Relaxed structures from a DFT study of SiH2 adsorbed on bare Co(0001)

They can include metastable forms and reference structures, such as a clean host or a free molecule. Learned potentials proposed many of the starting structures, and made any amorphous part.

A slab (64 Co, 2 H and 1 Si atoms, net moment 115 μB), relaxed in r2SCAN+rVV10 with the first 32 atoms held:
67
Lattice="9.8533 0 0 -4.9267 8.5332 0 0 0 23" pbc="T T F"
Co 0 1.422 5
Co 2.463 1.422 5
Co 4.927 1.422 5
Co 7.39 1.422 5
Co -1.232 3.555 5
Co 1.232 3.555 5
Co 3.695 3.555 5
Co 6.158 3.555 5
Co -2.463 5.689 5
Co 0 5.689 5
Co 2.463 5.689 5
Co 4.927 5.689 5
Co -3.695 7.822 5
Co -1.232 7.822 5
Co 1.232 7.822 5
Co 3.695 7.822 5
Co 1.232 0.711 7.001
Co 3.695 0.711 7.001
Co 6.158 0.711 7.001
Co 8.622 0.711 7.001
Co 0 2.844 7.001
Co 2.463 2.844 7.001
Co 4.927 2.844 7.001
Co 7.39 2.844 7.001
Co -1.232 4.978 7.001
Co 1.232 4.978 7.001
Co 3.695 4.978 7.001
Co 6.158 4.978 7.001
Co -2.463 7.111 7.001
Co 0 7.111 7.001
Co 2.463 7.111 7.001
Co 4.927 7.111 7.001
Co -0.041 1.448 9.055
Co 2.435 1.432 9.087
Co 4.883 1.44 9.071
Co 7.352 1.447 9.056
Co -1.264 3.58 9.06
Co 1.198 3.576 9.063
Co 3.656 3.581 9.056
Co 6.121 3.58 9.055
Co -2.499 5.709 9.053
Co -0.037 5.716 9.063
Co 2.424 5.712 9.056
Co 4.885 5.716 9.058
Co -3.731 7.846 9.068
Co 1.196 7.844 9.06
Co 3.66 7.842 9.059
Co -1.273 7.856 9.089
Co 1.163 0.74 11.027
Co 6.147 0.726 10.981
Co 8.593 0.729 10.979
Co -0.033 2.858 10.986
Co 2.418 2.866 11.002
Co 4.901 2.884 10.978
Co 7.362 2.867 10.981
Co -1.27 4.999 10.986
Co 1.2 4.995 10.98
Co 3.665 4.998 10.976
Co 6.128 5.003 10.981
Co -2.505 7.095 11.025
Co -0.032 7.114 11.006
Co 2.435 7.13 10.976
Co 4.902 7.135 11.008
Co 3.726 0.764 11.098
Si 2.453 0.03 12.745
H 3.954 0.865 12.68
H -2.56 8.501 14.226

A slab (64 Co, 2 H and 1 Si atoms, net moment 114.6 μB), relaxed in r2SCAN+rVV10 with the first 32 atoms held:
67
Lattice="9.8533 0 0 -4.9267 8.5332 0 0 0 23" pbc="T T F"
Co 0 1.422 5
Co 2.463 1.422 5
Co 4.927 1.422 5
Co 7.39 1.422 5
Co -1.232 3.555 5
Co 1.232 3.555 5
Co 3.695 3.555 5
Co 6.158 3.555 5
Co -2.463 5.689 5
Co 0 5.689 5
Co 2.463 5.689 5
Co 4.927 5.689 5
Co -3.695 7.822 5
Co -1.232 7.822 5
Co 1.232 7.822 5
Co 3.695 7.822 5
Co 1.232 0.711 7.001
Co 3.695 0.711 7.001
Co 6.158 0.711 7.001
Co 8.622 0.711 7.001
Co 0 2.844 7.001
Co 2.463 2.844 7.001
Co 4.927 2.844 7.001
Co 7.39 2.844 7.001
Co -1.232 4.978 7.001
Co 1.232 4.978 7.001
Co 3.695 4.978 7.001
Co 6.158 4.978 7.001
Co -2.463 7.111 7.001
Co 0 7.111 7.001
Co 2.463 7.111 7.001
Co 4.927 7.111 7.001
Co 2.423 1.452 9.043
Co 1.197 3.574 9.042
Co -0.05 1.44 9.095
Co 4.888 1.449 9.056
Co 7.356 1.446 9.069
Co -1.281 3.579 9.05
Co 3.65 3.577 9.072
Co 6.116 3.579 9.067
Co -2.507 5.711 9.059
Co -0.043 5.709 9.061
Co 2.425 5.712 9.055
Co 4.883 5.713 9.069
Co -3.741 7.839 9.053
Co -1.279 7.847 9.062
Co 1.189 7.846 9.06
Co 3.658 7.851 9.071
Co 1.248 0.706 11.012
Co 3.658 0.732 10.979
Co 6.099 0.728 10.982
Co -0.032 2.918 11.007
Co 2.409 2.853 11.002
Co 4.885 2.865 10.986
Co 7.368 2.879 10.991
Co -1.266 4.999 10.986
Co 1.195 4.993 10.98
Co 3.656 4.995 10.987
Co 6.125 5.001 10.986
Co -2.496 7.13 10.987
Co -0.04 7.128 10.984
Co 2.415 7.11 10.981
Co 4.91 7.14 10.995
Co 8.511 0.693 11.078
H 8.314 0.631 12.667
Si -0.032 1.445 12.712
H 0.072 1.51 14.192

A slab (64 Co, 2 H and 1 Si atoms, net moment 102.8 μB), relaxed in rev-vdW-DF2 with the first 32 atoms held:
67
Lattice="9.8918 0 0 -4.9459 8.5665 0 0 0 23.0897" pbc="T T F"
Co 0 1.428 5.019
Co 2.473 1.428 5.019
Co 4.946 1.428 5.019
Co 7.419 1.428 5.019
Co -1.237 3.569 5.019
Co 1.237 3.569 5.019
Co 3.709 3.569 5.019
Co 6.182 3.569 5.019
Co -2.473 5.711 5.019
Co 0 5.711 5.019
Co 2.473 5.711 5.019
Co 4.946 5.711 5.019
Co -3.709 7.853 5.019
Co -1.237 7.853 5.019
Co 1.237 7.853 5.019
Co 3.709 7.853 5.019
Co 1.237 0.714 7.028
Co 3.709 0.714 7.028
Co 6.182 0.714 7.028
Co 8.656 0.714 7.028
Co 0 2.855 7.028
Co 2.473 2.855 7.028
Co 4.946 2.855 7.028
Co 7.419 2.855 7.028
Co -1.237 4.997 7.028
Co 1.237 4.997 7.028
Co 3.709 4.997 7.028
Co 6.182 4.997 7.028
Co -2.473 7.139 7.028
Co 0 7.139 7.028
Co 2.473 7.139 7.028
Co 4.946 7.139 7.028
Co 0.002 1.429 9.048
Co -2.465 5.701 9.048
Co 2.483 1.419 9.077
Co 4.952 1.424 9.058
Co 7.424 1.424 9.072
Co -1.23 3.567 9.071
Co 1.244 3.563 9.074
Co 3.714 3.567 9.069
Co 6.187 3.565 9.069
Co 0.005 5.708 9.072
Co 2.479 5.707 9.068
Co 4.951 5.709 9.069
Co 1.245 7.848 9.068
Co 3.716 7.849 9.069
Co -3.702 7.851 9.065
Co -1.233 7.856 9.077
Co 1.198 0.729 11.022
Co 6.205 0.71 11.01
Co 8.663 0.711 11.01
Co 0.004 2.853 11.013
Co 2.466 2.859 11.027
Co 4.957 2.869 11.007
Co 7.427 2.856 11.014
Co -1.233 4.996 11.013
Co 1.243 4.996 11.012
Co 3.715 4.998 11.01
Co 6.187 4.999 11.008
Co -2.476 7.091 11.025
Co 0.005 7.123 11.022
Co 2.482 7.136 11.01
Co 4.957 7.139 11.03
Co 3.772 0.745 11.075
H 4.03 0.869 12.626
Si 2.475 0.004 12.72
H -2.508 8.544 14.215

A slab (64 Co, 2 H and 1 Si atoms, net moment 105 μB), relaxed in vdW-DF2 with the first 32 atoms held:
67
Lattice="10.2031 0 0 -5.1016 8.8362 0 0 0 23.8165" pbc="T T F"
Co 0 1.472 5.178
Co 2.55 1.472 5.178
Co 5.102 1.472 5.178
Co 7.652 1.472 5.178
Co -1.276 3.681 5.178
Co 1.276 3.681 5.178
Co 3.826 3.681 5.178
Co 6.377 3.681 5.178
Co -2.55 5.891 5.178
Co 0 5.891 5.178
Co 2.55 5.891 5.178
Co 5.102 5.891 5.178
Co -3.826 8.1 5.178
Co -1.276 8.1 5.178
Co 1.276 8.1 5.178
Co 3.826 8.1 5.178
Co 1.276 0.736 7.25
Co 3.826 0.736 7.25
Co 6.377 0.736 7.25
Co 8.928 0.736 7.25
Co 0 2.945 7.25
Co 2.55 2.945 7.25
Co 5.102 2.945 7.25
Co 7.652 2.945 7.25
Co -1.276 5.155 7.25
Co 1.276 5.155 7.25
Co 3.826 5.155 7.25
Co 6.377 5.155 7.25
Co -2.55 7.363 7.25
Co 0 7.363 7.25
Co 2.55 7.363 7.25
Co 5.102 7.363 7.25
Co 0.008 1.472 9.338
Co -2.538 5.883 9.337
Co 2.566 1.456 9.385
Co 5.101 1.461 9.36
Co 7.661 1.47 9.354
Co -1.265 3.677 9.359
Co 1.285 3.674 9.356
Co 3.835 3.679 9.353
Co 6.386 3.675 9.352
Co 0.008 5.886 9.354
Co 2.56 5.885 9.356
Co 5.111 5.886 9.352
Co -3.812 8.098 9.36
Co -1.271 8.106 9.385
Co 1.288 8.094 9.353
Co 3.836 8.096 9.353
Co 6.41 0.728 11.347
Co 5.118 2.965 11.344
Co 6.386 5.155 11.349
Co 1.232 0.747 11.397
Co 8.938 0.732 11.352
Co 0.007 2.94 11.355
Co 7.664 2.945 11.357
Co 2.544 2.96 11.358
Co -1.27 5.153 11.355
Co 1.283 5.151 11.354
Co 3.835 5.154 11.353
Co -2.556 7.311 11.398
Co 0.019 7.339 11.356
Co 2.564 7.358 11.353
Co 5.106 7.358 11.362
Co 3.902 0.773 11.478
H 3.971 0.805 13.129
Si -2.583 8.814 13.133
H -2.723 8.723 14.61

A slab (64 Co, 2 H and 1 Si atoms, net moment 107.7 μB), relaxed in RPBE with the first 32 atoms held:
67
Lattice="10.0524 0 0 -5.0262 8.7056 0 0 0 23.4646" pbc="T T F"
Co 0 1.451 5.101
Co 2.513 1.451 5.101
Co 5.027 1.451 5.101
Co 7.539 1.451 5.101
Co -1.257 3.627 5.101
Co 1.257 3.627 5.101
Co 3.77 3.627 5.101
Co 6.282 3.627 5.101
Co -2.513 5.804 5.101
Co 0 5.804 5.101
Co 2.513 5.804 5.101
Co 5.026 5.804 5.101
Co -3.77 7.98 5.101
Co -1.257 7.98 5.101
Co 1.257 7.98 5.101
Co 3.77 7.98 5.101
Co 1.257 0.725 7.142
Co 3.77 0.725 7.142
Co 6.282 0.725 7.142
Co 8.796 0.725 7.142
Co 0 2.901 7.142
Co 2.513 2.901 7.142
Co 5.027 2.901 7.142
Co 7.539 2.901 7.142
Co -1.257 5.079 7.142
Co 1.257 5.079 7.142
Co 3.77 5.079 7.142
Co 6.282 5.079 7.142
Co -2.513 7.255 7.142
Co 0 7.255 7.142
Co 2.513 7.255 7.142
Co 5.027 7.255 7.142
Co 2.514 1.446 9.239
Co -0.008 1.458 9.207
Co 5.018 1.451 9.22
Co 7.534 1.454 9.22
Co -1.259 3.631 9.222
Co 1.254 3.627 9.226
Co 3.763 3.631 9.221
Co 6.277 3.63 9.218
Co -2.515 5.803 9.206
Co -0.005 5.807 9.225
Co 2.508 5.806 9.221
Co 5.021 5.809 9.22
Co -3.771 7.984 9.22
Co -1.263 7.99 9.239
Co 1.254 7.981 9.222
Co 3.767 7.982 9.222
Co 1.211 0.74 11.211
Co 6.3 0.724 11.184
Co 8.796 0.727 11.185
Co -0.004 2.901 11.19
Co 2.497 2.909 11.204
Co 5.03 2.921 11.181
Co 7.54 2.906 11.186
Co -1.262 5.081 11.189
Co 1.256 5.08 11.186
Co 3.768 5.082 11.183
Co 6.282 5.085 11.182
Co -2.525 7.217 11.212
Co -0.001 7.241 11.202
Co 2.516 7.255 11.184
Co 5.03 7.26 11.206
Co 3.827 0.761 11.273
Si 2.51 0.008 12.931
H 4.025 0.859 12.865
H -2.575 8.666 14.43

The free adsorbate (2 H and 1 Si atoms), relaxed in rev-vdW-DF2:
3
pbc="F F F"
Si 0.222 0.643 0.234
H -1.022 -0.223 0.477
H 0.8 -0.42 -0.711

The free adsorbate (2 H and 1 Si atoms), relaxed in vdW-DF2:
3
pbc="F F F"
Si 0.219 0.634 0.231
H -1.022 -0.219 0.48
H 0.803 -0.416 -0.71

The free adsorbate (2 H and 1 Si atoms), relaxed in RPBE:
3
pbc="F F F"
Si 0.222 0.644 0.234
H -1.026 -0.223 0.48
H 0.804 -0.421 -0.714
